Relaxed structures: Fm-3m PbF2(111) on R-3m Ge4As2Te7(0001)

1 cell of PbF2(111) on 1 of Ge4As2Te7(0001), with [1-10] along [1-210]; the film is strained by −0.6% and −0.6% in the plane and +0.8% along its normal. The learned potential PET-MAD placed the film on the substrate, for up to three pairs of terminations. DFT then relaxed up to 6 Å on each side of the interface, with the rest of the substrate held and the rest of the film rigid, and the same atoms of each slab alone.

The interface (2 As, 12 F, 4 Ge, 6 Pb and 7 Te atoms), relaxed in r2SCAN+rVV10:
31
Lattice="4.1423 0 0 -2.0711 3.5873 0 0 0 56" pbc="T T F"
Te 0.001 0.001 7.125
As 0.001 2.392 8.662
Te 2.075 1.198 10.497
Ge 0 0 12.162
Te 0 2.392 13.957
Ge 2.071 1.196 15.67
Te 0 0 17.431
Ge 0 2.392 19.191
Te 2.071 1.196 20.904
Ge 0 0 22.7
Te 0.02 2.371 24.399
As 2.043 1.232 26.257
Te -2.061 3.574 27.772
F 0.038 2.256 30.352
Pb 2.106 1.057 31.034
F 2.107 3.45 31.945
F 2.105 1.053 33.487
Pb 2.105 3.444 34.418
F 0.034 2.248 35.282
F 2.105 3.443 36.978
Pb 0.034 2.248 37.844
F 2.105 1.052 38.71
F 0.034 2.248 40.407
Pb 2.105 1.052 41.273
F 2.105 3.443 42.139
F 2.105 1.052 43.836
Pb 2.102 3.447 44.719
F 0.035 2.251 45.653
F 2.105 3.447 47.193
Pb 0.029 2.251 48.131
F 2.106 1.057 48.828

The strained slab of Fm-3m PbF2(111) alone (12 F and 6 Pb atoms), relaxed in r2SCAN+rVV10:
18
Lattice="4.1423 0 0 -2.0711 3.5873 0 0 0 32" pbc="T T F"
F 0.034 2.238 6.778
Pb 2.104 1.041 7.46
F 2.106 3.434 8.382
F 2.104 1.04 9.911
Pb 2.103 3.431 10.847
F 0.033 2.236 11.72
F 2.104 3.432 13.417
Pb 0.033 2.236 14.282
F 2.104 1.04 15.148
F 0.033 2.236 16.845
Pb 2.104 1.04 17.711
F 2.104 3.432 18.577
F 2.104 1.04 20.274
Pb 2.101 3.435 21.157
F 0.034 2.24 22.091
F 2.104 3.435 23.631
Pb 0.029 2.239 24.569
F 2.105 1.046 25.266
